Relaxed surfaces of Cu5Ni2Sn6Sb2 (P-3m1)

Miller indices refer to the conventional cell with roughly a = 4.1 Å, c = 19.9 Å. A slab's termination, or an adsorbate's site, needn't be the most stable one. Unless it was free, the lattice is the bulk crystal's, which may come from another functional.

A (0001) slab (5 Cu, 2 Ni, 2 Sb and 6 Sn atoms), relaxed in r2SCAN:
15
Lattice="4.0398 0 0 -2.0199 3.4986 0 0 0 32.0821" pbc="T T F"
Sb 0 2.332 7.162
Cu 0 0 8.391
Sn 2.02 1.166 9.651
Ni 0 0 10.966
Sn 0 2.332 12.112
Cu 0 0 13.476
Sn 2.02 1.166 14.764
Cu 0 0 16.041
Sn 0 2.332 17.318
Cu 0 0 18.606
Sn 2.02 1.166 19.97
Ni 0 0 21.116
Sn 0 2.332 22.431
Cu 0 0 23.691
Sb 2.02 1.166 24.92

A (0001) slab with S added as an adsorbate (15 Cu, 6 Ni, 1 S, 6 Sb and 18 Sn atoms), relaxed in r2SCAN with the first 24 atoms held:
46
Lattice="0 6.9971 0 -6.0597 3.4986 0 0 0 32.0821" pbc="T T F"
Sb -4.04 2.332 5.912
Sb 0 2.332 5.912
Sb -2.02 5.831 5.912
Cu 0 0 7.141
Cu -2.02 3.499 7.141
Cu -4.04 6.997 7.141
Sn -2.02 1.166 8.401
Sn -4.04 4.665 8.401
Sn 0 4.665 8.401
Ni 0 0 9.716
Ni -2.02 3.499 9.716
Ni -4.04 6.997 9.716
Sn -4.04 2.332 10.862
Sn 0 2.332 10.862
Sn -2.02 5.831 10.862
Cu 0 0 12.226
Cu -2.02 3.499 12.226
Cu -4.04 6.997 12.226
Sn -2.02 1.166 13.514
Sn -4.04 4.665 13.514
Sn 0 4.665 13.514
Cu 0 0 14.791
Cu -2.02 3.499 14.791
Cu -4.04 6.997 14.791
Sn -4.039 2.333 16.072
Sn -0.001 2.333 16.072
Sn -2.02 5.83 16.072
Cu 0 0 17.358
Cu -2.02 3.499 17.382
Cu -4.04 6.997 17.358
Sn -2.02 1.169 18.708
Sn -4.037 4.663 18.708
Sn -0.002 4.663 18.708
Ni 0 0 19.849
Ni -4.04 6.997 19.849
Ni -2.02 3.499 19.929
Sn -6.032 5.815 21.072
Sn -2.02 5.863 21.072
Sn -4.068 9.313 21.072
Cu 0 0 22.418
Cu -2.02 3.499 22.385
Cu -4.04 6.997 22.418
Sb -4.263 4.794 23.827
Sb -2.02 7.905 23.827
Sb -5.836 8.292 23.827
S -2.02 3.499 24.587

A (0001) slab with S added as an adsorbate (15 Cu, 6 Ni, 1 S, 6 Sb and 18 Sn atoms), relaxed in r2SCAN with the first 24 atoms held:
46
Lattice="0 6.9971 0 -6.0597 3.4986 0 0 0 32.0821" pbc="T T F"
Sb -4.04 2.332 5.912
Sb 0 2.332 5.912
Sb -2.02 5.831 5.912
Cu 0 0 7.141
Cu -2.02 3.499 7.141
Cu -4.04 6.997 7.141
Sn -2.02 1.166 8.401
Sn -4.04 4.665 8.401
Sn 0 4.665 8.401
Ni 0 0 9.716
Ni -2.02 3.499 9.716
Ni -4.04 6.997 9.716
Sn -4.04 2.332 10.862
Sn 0 2.332 10.862
Sn -2.02 5.831 10.862
Cu 0 0 12.226
Cu -2.02 3.499 12.226
Cu -4.04 6.997 12.226
Sn -2.02 1.166 13.514
Sn -4.04 4.665 13.514
Sn 0 4.665 13.514
Cu 0 0 14.791
Cu -2.02 3.499 14.791
Cu -4.04 6.997 14.791
Sn -4.037 2.334 16.065
Sn -0.002 2.333 16.076
Sn -2.021 5.829 16.076
Cu -6.055 3.5 17.357
Cu -2.034 3.491 17.388
Cu -4.036 7.001 17.357
Sn -2.019 1.167 18.722
Sn -4.038 4.665 18.721
Sn -0.007 4.661 18.687
Ni -4.049 6.981 19.848
Ni -0.019 6.997 19.848
Ni -1.988 3.517 19.941
Sn -4.084 9.304 20.997
Sn -6.042 5.801 21.121
Sn -2.037 5.861 21.122
Cu -2.165 3.415 22.401
Cu -6.011 3.48 22.409
Cu -4.031 7.05 22.409
Sb -4.14 4.823 23.762
Sb -1.932 7.998 23.765
Sb -5.521 8.474 24.019
S -1.618 3.729 24.525

A (0001) slab (15 Cu, 6 Ni, 6 Sb and 18 Sn atoms), relaxed in r2SCAN with the first 24 atoms held:
45
Lattice="0 6.9971 0 -6.0597 3.4986 0 0 0 32.0821" pbc="T T F"
Sb -4.04 2.332 5.912
Sb 0 2.332 5.912
Sb -2.02 5.831 5.912
Cu 0 0 7.141
Cu -2.02 3.499 7.141
Cu -4.04 6.997 7.141
Sn -2.02 1.166 8.401
Sn -4.04 4.665 8.401
Sn 0 4.665 8.401
Ni 0 0 9.716
Ni -2.02 3.499 9.716
Ni -4.04 6.997 9.716
Sn -4.04 2.332 10.862
Sn 0 2.332 10.862
Sn -2.02 5.831 10.862
Cu 0 0 12.226
Cu -2.02 3.499 12.226
Cu -4.04 6.997 12.226
Sn -2.02 1.166 13.514
Sn -4.04 4.665 13.514
Sn 0 4.665 13.514
Cu 0 0 14.791
Cu -2.02 3.499 14.791
Cu -4.04 6.997 14.791
Sn -4.038 2.333 16.085
Sn -6.058 5.832 16.081
Sn -2.018 5.832 16.081
Cu -6.058 3.5 17.37
Cu -2.017 3.5 17.369
Cu -4.037 6.997 17.37
Sn -2.017 1.168 18.721
Sn -4.037 4.666 18.721
Sn -6.056 8.165 18.719
Ni -6.056 3.499 19.866
Ni -2.016 3.501 19.866
Ni -4.037 6.999 19.866
Sn -4.036 2.334 21.171
Sn -6.057 5.832 21.167
Sn -2.018 5.832 21.167
Cu 0 0.003 22.439
Cu -2.014 3.502 22.44
Cu -4.037 6.995 22.439
Sb -2.025 1.17 23.672
Sb -4.039 4.658 23.672
Sb -6.048 8.169 23.671
